Relaxed point defects in ZnIn2SnAs4 (I-42m)

Each is one defect in a periodic cell, named by the atoms that it adds and removes. Nearby atoms may have rearranged, and its site needn't be the most stable one. Unless it was free, the lattice is the bulk crystal's, which may come from another functional.

Mg in place of one In atom (As24In11MgSn6Zn6, charge +1), loosely relaxed in r2SCAN+rVV10:
48
Lattice="2.9777 -8.9332 -5.9819 2.9777 8.9332 -5.9819 8.9332 -2.9777 5.9819" pbc="T T T"
In 5.995 -3.078 -8.936
In 8.936 -0.05 -8.862
As 5.09 1.407 -8.112
As 4.344 -4.404 -7.356
As 7.597 -1.713 -7.362
Sn 6.062 -0.04 -6.092
Sn 11.886 -0.002 -6.001
Zn 8.951 -3.163 -5.938
Sn 5.766 -5.971 -5.81
As 13.441 -4.607 -4.58
As 10.36 -1.615 -4.595
As 4.399 -1.49 -4.628
As 7.501 1.558 -4.581
As 4.46 4.359 -4.574
As 7.436 -4.434 -4.473
As 4.064 -7.733 -4.209
Mg 3.148 -5.404 -3.099
In 12.01 -2.991 -3.111
In 8.955 -0.023 -3.078
In 5.994 -2.825 -2.975
In 3.01 0.021 -2.985
In 8.913 5.955 -2.979
In 8.96 -5.917 -2.949
In 5.923 2.895 -2.949
As 10.501 1.442 -1.561
As 10.515 -4.385 -1.466
As 10.467 -10.529 -1.386
As 7.377 -7.351 -1.412
As 4.639 -4.387 -1.375
As 1.445 -1.393 -1.41
As 7.39 -1.282 -1.414
As 7.387 4.455 -1.441
As 4.414 1.451 -1.298
Zn 11.835 -5.871 -0.055
Zn 5.975 -5.922 0.022
Sn 3.006 -2.943 0.008
Sn 8.9 -2.905 -0.029
Zn 5.899 0.029 0.045
Sn 8.897 2.855 -0.04
Zn 11.825 5.837 0.031
Zn 11.641 0.278 0.194
As 10.429 -7.309 1.334
As 7.38 -4.475 1.423
As 4.501 -1.394 1.477
As 10.474 -1.418 1.451
As 7.339 1.4 1.475
In 8.984 -5.874 2.949
In 8.895 -0.018 3.034

Mg in place of one In atom (As64In31MgSn16Zn16, charge -1), relaxed in r2SCAN+rVV10:
128
Lattice="11.9109 11.9109 0 -11.9109 11.9109 0 0 11.9109 11.9637" pbc="T T T"
Sn -2.965 3.003 0.012
Zn -0.043 5.95 0.011
Zn -5.953 5.968 0.002
Zn 5.949 5.959 0.003
Sn -8.933 8.942 0
Sn -2.983 8.928 -0.001
Sn 2.967 8.921 0.012
Zn -11.876 11.94 0.018
Zn 5.959 11.922 0.003
Sn -8.955 14.858 0.019
Sn -2.981 14.885 -0.001
Zn 0.001 17.879 -0.001
Sn -2.972 20.852 0.009
As -1.395 4.494 1.438
As -4.53 7.38 1.44
As 1.422 7.357 1.435
As -7.377 10.493 1.43
As -1.418 10.482 1.425
As 4.536 10.485 1.42
As -4.534 13.335 1.435
As 1.428 13.332 1.431
As 7.393 13.332 1.427
As -7.389 16.444 1.42
As -1.42 16.444 1.423
As 4.54 16.442 1.426
As -4.53 19.289 1.428
As 1.426 19.296 1.433
As -1.418 22.416 1.423
As -10.522 13.375 1.463
Mg -0.005 2.989 2.987
In -2.949 5.93 2.958
In -0.006 8.91 2.992
In -8.964 11.929 2.961
In -2.98 11.902 2.989
In 2.982 11.904 2.993
In -5.977 14.887 2.99
In -0.003 14.884 2.991
In 5.97 14.881 2.99
In -8.955 17.83 3.025
In -2.981 17.864 2.993
In 2.979 17.866 2.989
In -5.957 20.84 2.992
In 5.95 20.842 2.99
In -0.001 20.858 2.991
In -2.954 23.85 3.02
As 1.547 10.352 4.547
As -10.398 16.277 4.533
As -4.413 16.311 4.548
As 7.523 16.309 4.547
As -4.404 22.271 4.54
As -1.514 25.408 4.527
As -1.561 7.494 4.563
As -4.408 10.354 4.554
As -7.534 13.467 4.559
As -1.562 13.463 4.56
As 4.4 13.466 4.558
As 1.55 16.313 4.551
As -7.517 19.421 4.551
As -1.56 19.427 4.556
As 4.396 19.421 4.563
As 1.551 22.279 4.554
Zn -2.974 8.935 5.978
Zn 2.979 8.939 5.98
Sn -5.965 11.917 5.975
Sn 0.001 11.908 5.986
Zn -8.948 14.934 5.969
Zn -2.981 14.901 5.982
Zn 2.98 14.896 5.983
Sn -11.882 17.848 5.969
Sn -5.962 17.87 5.983
Sn -0.004 17.87 5.984
Sn 5.964 17.857 5.974
Zn -2.979 20.862 5.978
Zn 2.973 20.858 5.979
Sn -5.948 23.821 5.984
Sn -0.026 23.842 5.964
Zn -2.956 26.772 5.96
As -1.555 10.356 7.416
As -4.4 13.466 7.403
As 1.558 13.468 7.409
As -7.506 16.312 7.418
As -1.552 16.312 7.416
As 4.407 16.312 7.413
As -10.354 19.427 7.407
As -4.396 19.425 7.4
As 1.562 19.42 7.408
As 7.516 19.417 7.406
As -7.506 22.268 7.41
As -1.547 22.268 7.411
As 4.404 22.268 7.415
As -4.394 25.382 7.405
As 1.562 25.376 7.395
As -1.55 28.22 7.401
In -2.977 11.915 8.978
In -5.955 14.888 8.973
In -0.002 14.885 8.986
In 2.968 17.85 8.98
In -8.937 17.868 8.971
In -2.987 17.864 8.974
In -11.908 20.839 8.973
In -5.956 20.84 8.972
In -0.003 20.843 8.969
In 5.955 20.837 8.973
In -8.932 23.817 8.976
In -2.982 23.814 8.968
In 2.964 23.82 8.969
In -5.956 26.789 8.972
In 0.001 26.793 8.959
In -2.971 29.764 8.967
As -1.43 13.333 10.542
As -4.544 16.444 10.539
As -7.384 19.291 10.535
As -1.429 19.293 10.524
As 4.523 19.287 10.532
As -10.498 22.401 10.539
As -4.54 22.4 10.541
As 1.418 22.393 10.543
As 7.373 22.398 10.54
As -7.383 25.248 10.532
As -1.427 25.244 10.529
As 4.526 25.241 10.53
As -4.539 28.355 10.539
As 1.415 28.354 10.538
As -1.431 31.202 10.532
As 1.413 16.442 10.554
Zn -5.96 23.831 11.963
Zn -0.002 23.827 11.962
Sn 2.979 26.801 11.962

One interstitial H atom (As24HIn12Sn6Zn6, charge +1), relaxed in r2SCAN+rVV10:
49
Lattice="2.9777 -8.9332 -5.9819 2.9777 8.9332 -5.9819 8.9332 -2.9777 5.9819" pbc="T T T"
In 5.959 -3.001 -8.987
In 9.004 -0.096 -8.888
In 5.866 3.079 -8.874
As 4.39 -4.395 -7.414
As 7.483 -1.584 -7.392
As 4.382 1.528 -7.403
Sn 6.07 -5.837 -6.042
Zn 8.966 -2.972 -5.991
Zn 3.001 -2.948 -5.984
Sn 5.958 0.003 -5.974
Sn 11.912 -0.001 -5.958
Zn 8.924 2.966 -5.984
Sn 5.939 5.945 -5.952
H 3.779 -7.991 -5.32
As 10.347 -1.543 -4.555
As 7.513 1.551 -4.555
As 4.383 4.375 -4.56
As 13.401 -4.454 -4.521
As 7.561 -4.349 -4.517
As 4.401 -1.542 -4.542
As 4.655 -7.234 -4.306
In 8.942 -5.963 -2.98
In 5.95 -2.96 -2.984
In 11.874 -2.969 -2.993
In 2.976 0.028 -3.004
In 8.922 0 -2.989
In 5.958 2.97 -3.009
In 11.887 2.962 -3.025
In 8.908 5.935 -3.017
As 10.451 -10.47 -1.463
As 1.451 -1.464 -1.471
As 7.393 -7.383 -1.408
As 4.536 -4.502 -1.395
As 10.485 -4.533 -1.416
As 7.378 -1.423 -1.422
As 4.542 1.421 -1.429
As 10.481 1.421 -1.435
As 7.371 4.518 -1.436
Zn 11.611 5.633 -0.278
Sn 8.925 -2.981 -0.003
Zn 5.967 0 -0.006
Zn 11.895 -0.009 -0.02
Sn 8.896 2.938 -0.014
As 10.497 -7.359 1.406
As 7.364 -4.537 1.413
As 4.532 -1.423 1.41
As 10.483 -1.425 1.415
As 7.363 1.402 1.444
In 8.952 -0.009 2.975

One interstitial H atom (As24HIn12Sn6Zn6, charge -1), loosely relaxed in r2SCAN+rVV10:
49
Lattice="2.9777 -8.9332 -5.9819 2.9777 8.9332 -5.9819 8.9332 -2.9777 5.9819" pbc="T T T"
In 5.924 -2.951 -8.974
In 8.913 0.026 -8.949
In 5.946 2.999 -8.943
As 4.443 -4.45 -7.392
As 7.495 -1.548 -7.393
As 4.378 1.574 -7.387
Sn 6.007 -5.977 -5.979
Zn 8.934 -2.97 -5.96
Sn 5.934 0.005 -5.977
Sn 5.933 5.977 -5.976
Zn 3.065 -3.077 -5.876
Zn 8.931 3.032 -5.917
As 13.531 -4.361 -4.638
As 7.49 1.569 -4.552
As 4.398 -7.482 -4.541
As 7.497 -4.376 -4.527
As 4.384 -1.534 -4.529
As 10.324 -1.51 -4.528
As 4.378 4.419 -4.544
In 8.903 -6.015 -3.055
In 11.977 -2.926 -3.075
In 5.956 -2.922 -2.957
In 2.946 0.079 -3.033
In 5.941 2.995 -2.985
In 11.837 3.034 -2.999
In 8.923 5.968 -2.981
In 8.859 0.011 -2.939
H 11.839 -5.853 -2.746
As 10.963 -4.99 -1.837
As 1.446 -1.41 -1.472
As 10.471 -10.457 -1.415
As 7.355 -7.342 -1.399
As 4.525 -4.506 -1.406
As 7.386 -1.45 -1.362
As 4.55 1.403 -1.427
As 10.472 1.439 -1.423
As 7.364 4.545 -1.41
Sn 9.093 -3.143 -0.198
Zn 0.059 0.03 -0.057
Sn 8.92 -8.906 0.011
Zn 5.93 -0.052 -0.036
Zn 11.859 0.005 0.046
Sn 8.92 2.985 0.01
As 7.373 -4.444 1.423
As 10.405 -1.418 1.407
As 7.344 1.362 1.361
As 10.453 -7.361 1.477
As 4.502 -1.406 1.453
In 8.918 0.014 2.976

One interstitial H atom (As24HIn12Sn6Zn6, atomic moments summing to 0.6 μB), loosely relaxed in r2SCAN+rVV10:
49
Lattice="2.9777 -8.9332 -5.9819 2.9777 8.9332 -5.9819 8.9332 -2.9777 5.9819" pbc="T T T"
In 5.929 -2.96 -8.967
In 8.919 0.004 -8.97
As 4.446 -4.452 -7.381
As 7.503 -1.555 -7.403
As 4.396 1.575 -7.396
Sn 6.006 -6.002 -5.992
Zn 8.939 -2.978 -5.986
Sn 5.952 0.004 -5.989
Zn 8.923 2.994 -5.97
Sn 5.945 5.962 -5.981
Zn 3.05 -3.065 -5.89
As 4.405 -7.499 -4.551
As 7.5 -4.393 -4.565
As 13.517 -4.371 -4.612
As 10.337 -1.525 -4.561
As 7.499 1.566 -4.558
As 4.4 -1.541 -4.548
As 4.385 4.417 -4.541
In 8.881 -6.011 -3.061
In 11.975 -2.909 -3.073
In 2.982 -5.947 -2.981
In 5.947 -2.975 -3
In 2.977 0.027 -3.008
In 8.917 0.024 -2.984
In 5.951 2.987 -2.997
In 11.881 3.001 -2.984
H 11.677 -5.709 -2.605
As 10.802 -4.835 -1.725
As 1.445 -1.419 -1.455
As 10.486 -10.471 -1.423
As 7.36 -7.369 -1.424
As 4.529 -4.518 -1.419
As 7.391 -1.449 -1.446
As 4.572 1.387 -1.437
As 10.478 1.436 -1.419
As 7.377 4.535 -1.428
Sn 8.929 -8.915 -0.007
Sn 8.953 -2.991 -0.01
Zn 5.967 -0.062 -0.026
Zn 0.05 0.017 -0.042
Zn 11.899 0.02 0.012
Sn 8.926 2.99 0.008
As 7.36 -4.515 1.434
As 4.52 -1.416 1.431
As 10.476 -1.398 1.434
As 7.356 1.377 1.371
As 10.465 -7.377 1.46
In 5.947 -2.955 3
In 8.912 0.028 2.992

One interstitial F atom (As24FIn12Sn6Zn6, charge +1), loosely relaxed in r2SCAN+rVV10:
49
Lattice="2.9777 -8.9332 -5.9819 2.9777 8.9332 -5.9819 8.9332 -2.9777 5.9819" pbc="T T T"
In 5.957 -3.032 -9.014
As 7.474 -1.555 -7.456
As 4.435 -4.412 -7.37
As 4.377 1.571 -7.431
Zn 8.932 -2.934 -6.05
Sn 5.99 -5.969 -5.956
Zn 2.968 -3.002 -5.962
Sn 5.943 0.009 -6.028
Sn 11.917 -0.005 -5.973
Zn 2.992 8.877 -5.965
As 4.402 -7.523 -4.571
As 7.644 -4.474 -4.587
As 13.46 -4.429 -4.55
As 4.511 -1.661 -4.598
As 10.349 -1.565 -4.574
As 7.511 1.539 -4.594
As 4.418 4.413 -4.614
In 3.06 -0.168 -3.056
In 5.964 2.989 -3.074
In 5.952 -8.963 -3.033
In 2.986 -5.972 -3.004
In 6.064 -3.052 -3.018
In 11.922 -2.967 -3.027
In 8.932 0 -3.026
In 11.898 2.961 -2.997
In 8.972 -5.962 -2.85
As 4.452 1.475 -1.571
As 7.341 4.663 -1.599
As 4.555 -4.543 -1.47
As 1.43 -1.44 -1.459
As 10.427 -10.585 -1.39
As 7.368 -7.431 -1.435
As 10.546 -4.506 -1.402
As 7.408 -1.432 -1.45
As 10.433 1.442 -1.43
Zn 5.832 0.006 -0.228
Sn 8.913 3.172 -0.182
Sn 3.001 -2.977 -0.058
Zn 5.945 -5.97 -0.038
Sn 8.941 -2.984 0
Zn 11.897 0.043 -0.024
As 7.08 1.722 1.057
As 4.535 -1.364 1.328
As 10.487 -7.391 1.438
As 7.388 -4.563 1.382
As 10.633 -1.554 1.388
F 8.482 0.557 1.568
In 5.973 -2.925 2.829
In 9.336 -0.447 3.339

One interstitial F atom (As64FIn32Sn16Zn16, charge -1), loosely relaxed in r2SCAN+rVV10:
129
Lattice="11.9109 11.9109 0 -11.9109 11.9109 0 0 11.9109 11.9637" pbc="T T T"
Sn -2.978 2.979 0
Sn -8.918 8.939 0.004
Sn -8.931 14.894 0.008
Sn -2.978 14.881 -0.001
Zn -0.011 17.912 0.008
Sn -2.867 20.749 0.138
As -1.417 4.534 1.423
As -4.527 7.38 1.432
As 1.43 7.381 1.43
As -7.368 10.5 1.425
As -1.416 10.489 1.421
As 4.535 10.504 1.418
As -10.468 13.341 1.438
As -4.536 13.334 1.431
As 1.433 13.336 1.427
As 7.37 13.34 1.425
As -7.372 16.44 1.424
As -1.413 16.412 1.405
As 4.541 16.438 1.419
As -4.629 19.28 1.424
As 1.474 19.292 1.426
As -1.398 22.516 1.419
F -1.597 19.499 1.565
In -2.925 17.958 2.911
In -0.106 20.785 2.909
In -5.957 8.935 2.991
In 0.002 8.931 2.992
In 5.931 8.936 2.994
In -2.979 11.91 2.989
In 2.977 11.911 2.987
In 8.933 11.939 2.996
In -5.937 14.901 3.006
In -0.008 14.88 2.981
In 5.954 14.888 2.989
In -8.925 17.866 2.992
In 2.994 17.865 2.99
In 8.936 17.863 2.993
In 2.966 23.797 3.013
In 0 26.795 2.993
As 1.541 16.32 4.543
As -4.366 16.352 4.512
As 1.512 22.228 4.517
As -4.395 22.264 4.546
As -1.56 7.515 4.561
As -4.406 10.361 4.554
As 1.549 10.361 4.553
As -7.513 13.469 4.551
As -1.564 13.471 4.559
As 4.394 13.47 4.559
As -10.357 16.313 4.551
As 7.506 16.314 4.555
As -7.519 19.423 4.57
As -1.563 19.421 4.629
As 4.395 19.431 4.564
As -1.553 25.387 4.573
Sn 0.004 5.958 5.982
Zn -2.977 8.947 5.988
Zn 2.977 8.943 5.984
Sn -5.958 11.92 5.986
Sn -0.006 11.918 5.982
Sn 5.961 11.909 5.975
Zn -8.929 14.895 5.983
Zn -2.996 14.914 5.963
Zn 2.97 14.908 5.972
Zn 8.94 14.904 5.986
Sn -5.94 17.854 5.965
Sn -0.003 17.871 5.998
Sn 5.954 17.876 5.982
Zn -2.977 20.858 6.009
Zn 2.966 20.879 5.969
Sn 0.019 23.808 5.968
As -1.551 10.369 7.414
As -4.383 13.463 7.402
As 1.562 13.469 7.402
As -7.497 16.312 7.408
As -1.554 16.306 7.409
As 4.404 16.313 7.41
As -10.342 19.418 7.403
As -4.404 19.419 7.409
As 1.566 19.428 7.401
As 7.507 19.428 7.406
As -7.503 22.27 7.412
As -1.544 22.278 7.419
As 4.417 22.26 7.414
As -4.395 25.378 7.4
As 1.562 25.373 7.402
As -1.543 28.222 7.415
In 0.005 8.935 8.958
In 2.973 11.905 8.974
In -5.949 14.877 8.965
In -0.003 14.89 8.966
In -2.979 17.86 8.968
In 2.968 17.866 8.963
In 8.933 17.869 8.96
In -5.957 20.834 8.972
In 0.006 20.842 8.97
In 5.986 20.872 9
In -2.976 23.822 8.97
In 2.987 23.817 8.965
In 8.899 23.791 8.998
In -5.95 26.801 8.973
In 0.015 26.796 8.976
In 2.979 29.762 8.974
As -1.439 13.347 10.51
As -4.538 16.444 10.538
As 1.418 16.444 10.54
As -7.381 19.29 10.53
As -1.429 19.291 10.53
As 4.512 19.302 10.507
As -10.496 22.404 10.546
As -4.541 22.402 10.536
As 1.42 22.406 10.536
As -1.428 25.243 10.527
As 4.541 25.235 10.531
As -7.386 25.251 10.529
As -4.538 28.364 10.541
As 1.418 28.36 10.55
As -1.411 31.193 10.48
As 7.433 22.341 10.596
Zn 0.016 11.976 11.941
Zn 5.911 17.874 11.937
Zn 5.984 23.804 11.935
Zn -5.955 17.875 11.961
Zn 0 17.877 11.963
Sn -2.98 20.848 11.961
Sn 2.979 20.851 11.962
Zn -5.957 23.836 11.961
Zn 0.002 23.835 11.961
Sn 2.985 26.796 11.95

One interstitial O atom (As24In12OSn6Zn6, charge -2), relaxed in r2SCAN+rVV10:
49
Lattice="2.9777 -8.9332 -5.9819 2.9777 8.9332 -5.9819 8.9332 -2.9777 5.9819" pbc="T T T"
Zn 5.962 0.028 -11.905
In 5.859 -3.007 -8.926
In 8.847 0.007 -8.937
As 4.295 -4.495 -7.448
As 7.445 -1.564 -7.375
As 4.396 1.56 -7.435
Sn 5.968 -5.95 -6.034
Zn 8.948 -2.99 -5.998
Sn 5.902 0.001 -5.954
Zn 8.9 2.926 -6.032
Zn 3.008 2.983 -5.979
Sn 5.881 5.963 -5.979
Sn 11.903 0.014 -5.931
As 7.497 -4.403 -4.565
As 4.332 -1.574 -4.565
As 7.442 1.6 -4.561
As 4.407 -7.454 -4.54
As 13.458 -4.357 -4.511
As 10.33 -1.53 -4.533
As 4.368 4.413 -4.511
In 5.928 -2.977 -3.056
In 2.965 -5.923 -3.001
In 8.918 0.068 -3.029
In 11.872 2.972 -2.968
In 8.946 -5.854 -2.92
In 11.832 -3.005 -2.937
In 3.081 0.032 -2.891
In 5.928 3.011 -2.904
As 7.382 -1.422 -1.571
As 7.444 4.666 -1.529
As 7.383 -7.407 -1.449
As 4.508 -4.496 -1.425
As 1.386 -1.393 -1.435
As 10.453 1.441 -1.373
As 10.474 -10.463 -1.311
As 10.366 -4.408 -1.297
As 4.663 1.366 -1.272
Zn 11.861 -5.938 -0.101
Sn 8.908 3.104 -0.027
Sn 8.72 -2.75 0.264
Zn 6.283 -0.282 0.296
As 10.476 -7.333 1.446
As 7.32 -4.659 1.423
As 4.365 -1.387 1.421
O 7.491 -1.501 1.502
As 10.648 -1.434 1.479
As 7.391 1.609 1.453
In 6.111 -2.776 2.802
In 8.79 -0.157 2.815

One interstitial O atom (As24In12OSn6Zn6, charge +2), loosely relaxed in r2SCAN+rVV10:
49
Lattice="2.9777 -8.9332 -5.9819 2.9777 8.9332 -5.9819 8.9332 -2.9777 5.9819" pbc="T T T"
In 8.789 -0.07 -8.987
In 5.908 2.985 -9.011
In 5.89 -3.074 -8.801
As 4.24 -4.562 -7.388
As 4.42 1.607 -7.365
As 7.461 -1.57 -7.324
As 12.913 -2.117 -6.942
Sn 5.932 -5.991 -6.003
Zn 3.029 3.041 -5.95
Zn 8.976 -2.891 -5.92
Sn 11.683 0.018 -5.862
Sn 5.947 0.055 -5.92
Zn 3.051 8.7 -5.861
As 4.328 -7.518 -4.594
As 7.51 -4.416 -4.623
As 4.382 -1.559 -4.58
As 7.582 1.624 -4.53
As 4.414 4.544 -4.545
As 13.512 -4.419 -4.349
As 10.236 -1.507 -4.349
In 5.982 -2.96 -3.062
In 3.058 0.09 -3.052
In 6.059 3.181 -3.072
In 8.898 -5.955 -3.026
In 11.916 -2.918 -2.915
In 8.893 0.115 -2.832
As 7.329 -7.457 -1.551
As 1.415 -1.34 -1.563
As 10.499 -4.573 -1.49
As 4.515 -4.514 -1.522
As 4.623 1.586 -1.513
As 7.342 -1.427 -1.422
As 10.538 1.519 -1.366
As 7.833 5.035 -1.351
Zn 5.918 -6.01 -0.173
Sn 2.927 -2.932 -0.162
Sn 8.99 -2.978 -0.117
Zn 5.968 0.101 -0.108
Zn 11.867 -5.972 -0.012
Sn 9.04 3.095 0.06
As 7.463 -4.656 1.185
As 4.38 -1.25 1.212
As 10.517 -1.431 1.344
As 7.351 1.516 1.331
As 10.427 -7.398 1.394
In 5.967 -2.926 2.266
In 8.877 -0.042 2.774
In 8.915 -5.931 2.949
O 7.37 -1.575 3.35

One interstitial O atom (As24In12OSn6Zn6, charge -1, atomic moments summing to 0.6 μB), relaxed in r2SCAN+rVV10:
49
Lattice="2.9777 -8.9332 -5.9819 2.9777 8.9332 -5.9819 8.9332 -2.9777 5.9819" pbc="T T T"
In 5.808 -3.153 -9.144
In 8.9 -0.071 -8.937
In 5.908 2.95 -8.925
As 7.401 -1.64 -7.47
As 4.415 -4.418 -7.296
As 4.304 1.651 -7.282
Zn 8.951 -3.008 -6.076
Sn 5.933 -0.007 -6.007
Zn 8.914 2.953 -5.985
Sn 5.968 -5.956 -5.916
Zn 2.994 -2.983 -5.944
As 7.55 -4.382 -4.551
As 10.361 -1.603 -4.603
As 7.501 1.523 -4.572
As 4.404 -7.523 -4.511
As 13.514 -4.222 -4.531
As 4.406 -1.55 -4.531
As 4.581 4.366 -4.527
In 8.939 -0.045 -3.067
In 8.9 -5.975 -2.973
In 5.982 -2.975 -3.015
In 2.966 -0.031 -2.968
In 11.919 -2.91 -2.926
In 6.083 2.978 -2.908
In 8.955 5.961 -2.931
As 10.468 1.451 -1.597
As 10.582 -10.375 -1.542
As 4.554 -4.533 -1.457
As 7.357 -7.42 -1.416
As 10.5 -4.57 -1.44
As 1.414 -1.448 -1.402
As 7.389 -1.42 -1.443
As 4.498 1.453 -1.447
As 7.512 4.473 -1.343
Zn 11.909 -11.809 -0.053
Zn 5.897 -0.005 -0.054
Sn 8.965 -8.971 -0.036
Sn 3.03 -2.982 0
Sn 8.913 -3.03 -0.041
Sn 9.152 2.812 0.248
Zn 11.607 0.335 0.285
As 10.499 -7.403 1.419
As 7.341 -4.532 1.406
As 10.464 -1.559 1.413
As 4.554 -1.428 1.444
As 7.235 1.427 1.393
O 10.397 1.57 1.474
In 9.086 0.208 2.787
In 8.954 -5.931 2.917

One interstitial O atom (As24In12OSn6Zn6, charge +1, atomic moments summing to 0.6 μB), loosely relaxed in r2SCAN+rVV10:
49
Lattice="2.9777 -8.9332 -5.9819 2.9777 8.9332 -5.9819 8.9332 -2.9777 5.9819" pbc="T T T"
Zn 6.113 -0.141 -11.777
In 5.877 -3.076 -8.902
In 8.881 -0.054 -8.935
As 4.259 -4.539 -7.409
As 7.44 -1.584 -7.389
As 4.397 1.575 -7.426
Sn 5.947 -5.982 -6.017
Zn 8.959 -2.923 -6
Sn 5.934 0.03 -5.981
Zn 3.01 3.027 -6.023
Sn 11.796 0.126 -5.833
As 7.5 -4.391 -4.625
As 4.377 -1.558 -4.599
As 7.51 1.583 -4.57
As 4.391 4.454 -4.569
As 4.419 -7.475 -4.505
As 13.47 -4.432 -4.462
As 10.283 -1.513 -4.475
In 5.946 -2.975 -3.056
In 8.894 -5.953 -3.05
In 2.956 -5.92 -2.987
In 11.893 -2.948 -2.986
In 3.005 0.04 -3.048
In 6.01 3.089 -3.036
In 8.881 0.054 -2.944
As 7.357 -7.391 -1.482
As 10.471 -4.557 -1.499
As 4.523 -4.497 -1.453
As 1.428 -1.355 -1.478
As 7.339 -1.433 -1.456
As 4.557 1.498 -1.516
As 7.477 4.708 -1.507
As 10.478 1.471 -1.421
As 10.209 -10.781 -0.891
Zn 5.923 -5.97 -0.073
Sn 8.939 -2.987 -0.098
Sn 2.944 -2.94 -0.059
Zn 5.947 0.057 -0.102
Sn 8.955 3.082 -0.052
Zn 11.873 -5.947 -0.043
As 7.421 -4.588 1.309
As 10.532 -1.455 1.301
As 4.458 -1.304 1.313
As 7.342 1.512 1.301
As 10.483 -7.301 1.475
In 5.957 -2.938 2.618
In 8.952 0.025 2.695
In 8.906 -5.9 3.015
O 7.485 -1.45 3.339

One interstitial O atom (As64In32OSn16Zn16), loosely relaxed in r2SCAN+rVV10:
129
Lattice="11.9109 11.9109 0 -11.9109 11.9109 0 0 11.9109 11.9637" pbc="T T T"
Zn -0.002 5.962 0.016
Sn -2.981 8.937 0.021
Sn 2.972 8.921 0.017
Zn -5.974 11.912 0.015
Zn 0.003 11.925 0.022
Sn -8.989 14.834 0.023
Sn -3 14.886 0.014
Sn 2.987 14.903 0.039
Sn 8.935 14.885 0.036
Zn 5.961 17.884 0.026
Sn 2.96 20.841 0.034
Zn 5.972 11.907 0.076
Zn -0.029 17.899 0.068
As -1.412 4.534 1.449
As -7.389 10.491 1.449
As -1.421 10.494 1.441
As 4.526 10.477 1.449
As -4.548 13.333 1.446
As -7.443 16.375 1.44
As -1.438 16.438 1.444
As -4.712 19.113 1.42
O -2.284 21.208 1.429
As -4.528 7.387 1.461
As 1.423 7.374 1.452
As -10.528 13.293 1.468
As 1.426 13.343 1.454
As 7.412 13.325 1.49
As 4.542 16.462 1.459
As 1.39 19.334 1.49
As -1.178 22.607 1.742
In -0.005 8.932 3.007
In -8.908 11.939 3.026
In -2.986 11.911 3.004
In 2.974 11.91 3.012
In -11.89 14.908 3.024
In -5.933 14.912 3.014
In -0.009 14.89 3.013
In 5.957 14.889 3.014
In -8.913 17.882 3.009
In -2.972 17.924 2.971
In 2.96 17.876 3.008
In 8.937 17.863 3.016
In -5.919 20.839 2.979
In 5.945 20.847 3.016
In -2.908 23.95 3.138
In 0.176 20.936 3.189
As -1.541 19.472 4.545
As -4.365 22.275 4.541
As -1.558 7.511 4.58
As -4.411 10.361 4.572
As 1.548 10.354 4.568
As -7.492 13.5 4.585
As -1.572 13.469 4.575
As 4.397 13.465 4.575
As -10.331 16.33 4.574
As 1.54 16.322 4.571
As 7.508 16.315 4.581
As -4.377 16.352 4.558
As -7.489 19.439 4.57
As 4.391 19.424 4.586
As 1.702 22.343 4.733
As -1.497 25.476 4.692
Sn -0.007 11.911 5.99
Zn -8.915 14.916 6.016
Zn -2.982 14.916 5.991
Zn 2.97 14.895 5.99
Sn -5.944 17.877 6.002
Sn -0.028 17.884 5.982
Sn 5.945 17.863 6.003
Zn -8.927 20.847 5.99
Zn 8.921 20.843 5.995
Zn -2.96 20.868 5.998
Sn -5.946 23.8 5.975
Sn 5.96 23.834 6.008
Sn 0.006 29.776 6.001
Zn 3.051 20.827 6.093
Sn 0.046 23.869 6.074
Zn -3.001 26.842 6.052
As -1.558 10.35 7.416
As -4.39 13.48 7.426
As 1.551 13.462 7.413
As -7.488 16.324 7.446
As -1.558 16.322 7.426
As 4.392 16.305 7.424
As -10.34 19.414 7.421
As -4.386 19.437 7.424
As 1.542 19.413 7.424
As 7.506 19.417 7.426
As -7.5 22.26 7.417
As -1.533 22.284 7.437
As -4.408 25.358 7.417
As -1.525 28.213 7.441
As 4.431 22.293 7.478
As 1.599 25.423 7.492
In -2.972 11.905 8.974
In -0.011 14.884 8.976
In 2.947 17.843 8.978
In -2.978 17.872 8.994
In -5.956 20.842 8.993
In 0.005 20.849 8.996
In 5.961 20.846 9.002
In 11.904 20.834 8.967
In -8.943 23.801 8.969
In -2.977 23.82 8.993
In 3.003 23.839 9.043
In -5.98 26.766 8.975
In 0.015 26.825 9.044
In 5.967 26.803 9.01
In -2.989 29.731 8.951
In 2.983 29.776 9.007
As -1.438 13.335 10.541
As 4.501 19.281 10.522
As -10.5 22.384 10.541
As -7.41 25.227 10.545
As -4.56 28.331 10.529
As -1.424 31.142 10.491
As 1.401 16.427 10.561
As -4.526 16.453 10.575
As -7.383 19.301 10.565
As -1.424 19.297 10.555
As -4.54 22.405 10.561
As 1.422 22.404 10.567
As 7.367 22.414 10.564
As -1.431 25.249 10.559
As 4.56 25.26 10.594
As 1.426 28.391 10.604
Sn 8.667 20.537 11.796
Zn -0.016 11.899 11.935
Zn 5.818 17.748 11.925
